Relaxed structures from a DFT study of the aqueous cleavage of the Ge-Si bond of GeH-Si at a corner of a ten-atom cage cut from silicon and capped with H, as on a (111) face, with Si elsewhere (a cluster model of SiGe) by F⁻; 3 further explicit waters

They can include metastable forms and fragments. Learned potentials proposed many of the starting structures.

The reactants' complex (1 F, 1 Ge, 22 H, 3 O and 9 Si atoms, charge -1, singlet), relaxed in B3LYP-D4 in a continuum of water:
36
pbc="F F F"
Si 1.322 -2.288 -2.772
Si 2.059 -0.276 -1.815
Si 0.703 1.496 -2.545
Si -1.546 1.092 -2.005
Si -2.241 -0.936 -2.958
Si -0.909 -2.702 -2.173
Si -1.084 -2.838 0.162
Ge -0.356 -0.781 1.155
Si 1.925 -0.418 0.523
Si -1.755 0.98 0.329
F 0.717 2.381 3.46
O -1.674 1.607 4.106
O 1.335 3.706 1.326
O 1.924 0.244 4.302
H 2.188 -3.409 -2.31
H 1.433 -2.212 -4.256
H 3.471 -0.019 -2.226
H 1.147 2.757 -1.885
H 0.848 1.675 -4.016
H -2.389 2.204 -2.535
H -3.669 -1.187 -2.614
H -2.14 -0.856 -4.443
H -1.362 -3.982 -2.794
H -2.497 -3.112 0.547
H -0.25 -3.964 0.666
H -0.481 -0.898 2.693
H 2.758 -1.551 1.014
H 2.449 0.835 1.125
H -3.17 0.7 0.702
H -1.371 2.285 0.924
H -0.761 1.911 3.84
H -1.708 0.68 3.828
H 1.085 3.162 2.127
H 1.166 3.131 0.567
H 1.363 -0.483 3.992
H 1.471 1.066 3.961

The products' complex (1 F, 1 Ge, 22 H, 3 O and 9 Si atoms, charge -1, singlet), relaxed in B3LYP-D4 in a continuum of water:
36
pbc="F F F"
Si -2.721 0.219 -0.966
Si -2.131 0.132 1.3
Si -1.841 -2.138 1.831
Si -0.292 -3.226 0.44
Si -0.721 -2.817 -1.833
Si -0.941 -0.525 -2.295
Si 1.108 0.574 -1.954
Ge 1.165 1.936 0.009
Si -0.264 1.445 1.858
Si 1.869 -2.537 1.018
F -0.825 2.612 -0.813
O -1.383 3.252 -3.245
O 3.303 2.884 3.027
O 2.927 1.547 0.718
H -3.299 1.518 -1.385
H -3.806 -0.797 -1.144
H -3.289 0.6 2.121
H -1.409 -2.295 3.249
H -3.158 -2.824 1.693
H -0.371 -4.697 0.687
H 0.375 -3.42 -2.643
H -1.984 -3.518 -2.202
H -1.314 -0.406 -3.737
H 1.364 1.449 -3.135
H 2.206 -0.436 -1.927
H 1.518 3.421 -0.199
H 0.492 0.787 2.964
H -0.771 2.738 2.402
H 1.939 -1.055 1.008
H 2.218 -3.003 2.387
H -1.151 3 -2.304
H -0.556 3.152 -3.737
H 2.662 2.513 3.65
H 3.162 2.37 2.185
H 3.03 0.602 0.904
H 2.888 -3.056 0.068

An intermediate (1 F, 1 Ge, 22 H, 3 O and 9 Si atoms, charge -1, singlet), relaxed in B3LYP-D4 in a continuum of water:
36
pbc="F F F"
Si 1.311 -1.904 0.632
Si 0.184 -1.787 -1.422
Si 1.572 -0.627 -2.919
Si 2.053 1.56 -2.216
Si 3.066 1.361 -0.108
Si 1.716 0.252 1.461
Si -0.253 1.463 1.89
Ge -2.127 0.475 0.779
Si -1.924 -0.757 -1.262
Si 0.119 2.921 -2.14
F -1.893 -1.199 1.833
O -0.703 -1.645 4.227
O -2.21 -3.809 1.193
O -2.504 2.445 -0.299
H 2.642 -2.524 0.362
H 0.617 -2.779 1.613
H -0.032 -3.176 -1.929
H 0.903 -0.61 -4.255
H 2.816 -1.439 -3.084
H 3.171 1.998 -3.122
H 3.398 2.711 0.44
H 4.357 0.613 -0.183
H 2.462 0.138 2.751
H -0.551 1.404 3.35
H -0.099 2.892 1.517
H -3.534 0.713 1.353
H -2.983 -1.805 -1.235
H -2.184 0.116 -2.436
H 0.862 4.241 -1.969
H -0.085 2.997 -3.648
H -1.134 -1.46 3.363
H -0.663 -0.783 4.666
H -2.089 -2.859 1.414
H -1.31 -4.167 1.181
H -3.272 2.405 -0.892
H -1.7 2.623 -0.908

An intermediate (1 F, 1 Ge, 22 H, 3 O and 9 Si atoms, charge -1, singlet), relaxed in B3LYP-D4 in a continuum of water:
36
pbc="F F F"
Si 1.441 -3.12 0.778
Si 0.232 -2.425 -1.108
Si 1.67 -1.334 -2.611
Si 2.645 0.562 -1.634
Si 3.897 -0.208 0.192
Si 2.521 -1.286 1.764
Si 0.909 0.122 2.729
Ge -1.076 0.37 1.404
Si -1.584 -1.1 -0.427
Si 0.911 2.055 -1.019
F -2.421 -0.167 2.621
O -2.193 2.575 -2.307
O -4.752 0.545 1.216
O -3.918 2.845 -0.159
H 2.456 -4.131 0.368
H 0.532 -3.772 1.764
H -0.35 -3.631 -1.772
H 0.875 -0.958 -3.818
H 2.676 -2.34 -3.061
H 3.616 1.101 -2.64
H 4.562 0.937 0.882
H 4.985 -1.173 -0.161
H 3.369 -1.788 2.889
H 0.497 -0.445 4.045
H 1.458 1.482 2.977
H -1.549 1.826 1.238
H -2.681 -1.996 0.033
H -2.105 -0.291 -1.56
H 0.423 0.992 -0.009
H 1.707 2.84 0.017
H -1.248 2.508 -2.008
H -2.371 1.709 -2.71
H -4.003 0.271 1.779
H -4.418 1.328 0.722
H -3.281 2.73 -0.907
H -3.43 3.367 0.495

A reactant or product on its own (1 Ge, 16 H and 9 Si atoms, singlet), relaxed in B3LYP-D4 in a continuum of water:
26
pbc="F F F"
Si -2.567 -0.672 -0.52
Si -1.834 0.407 1.433
Si -0.253 -0.946 2.52
Si 1.576 -1.367 1.109
Si 0.819 -2.434 -0.84
Si -0.755 -1.093 -1.952
Si 0.247 0.939 -2.561
Ge 1.016 2.061 -0.59
Si -0.846 2.457 0.862
Si 2.602 0.664 0.536
H -3.572 0.178 -1.217
H -3.229 -1.958 -0.161
H -2.997 0.637 2.34
H -0.886 -2.236 2.913
H 0.215 -0.272 3.763
H 2.552 -2.25 1.812
H 0.198 -3.741 -0.484
H 1.972 -2.709 -1.743
H -1.241 -1.806 -3.17
H -0.735 1.797 -3.28
H 1.393 0.687 -3.479
H 1.679 3.405 -0.975
H -0.386 3.161 2.092
H -1.841 3.33 0.18
H 3.097 1.349 1.763
H 3.772 0.412 -0.35

A reactant or product on its own (1 F, 1 Ge, 17 H and 9 Si atoms, singlet), relaxed in B3LYP-D4 in a continuum of water:
28
pbc="F F F"
F 4.62 0.83 -0.654
Ge 2.883 0.451 -0.229
Si 2.249 -1.269 -1.788
Si -0.086 -1.381 -2.03
Si -1.13 -2.16 -0.075
Si -0.81 -0.687 1.723
Si -1.885 -1.479 3.651
Si -1.607 1.442 1.144
Si -0.565 2.251 -0.799
Si -0.915 0.749 -2.57
Si 1.744 2.556 -0.485
H 3.009 -0.031 1.23
H 2.821 -2.571 -1.355
H 2.86 -0.889 -3.091
H -0.377 -2.323 -3.15
H -2.591 -2.282 -0.336
H -0.611 -3.512 0.273
H 0.655 -0.578 1.976
H -1.377 -2.826 4.024
H -3.346 -1.578 3.394
H -1.667 -0.554 4.794
H -3.072 1.353 0.897
H -1.388 2.393 2.269
H -1.149 3.578 -1.155
H -2.375 0.648 -2.845
H -0.246 1.255 -3.801
H 2.326 3.19 -1.699
H 2.031 3.423 0.689
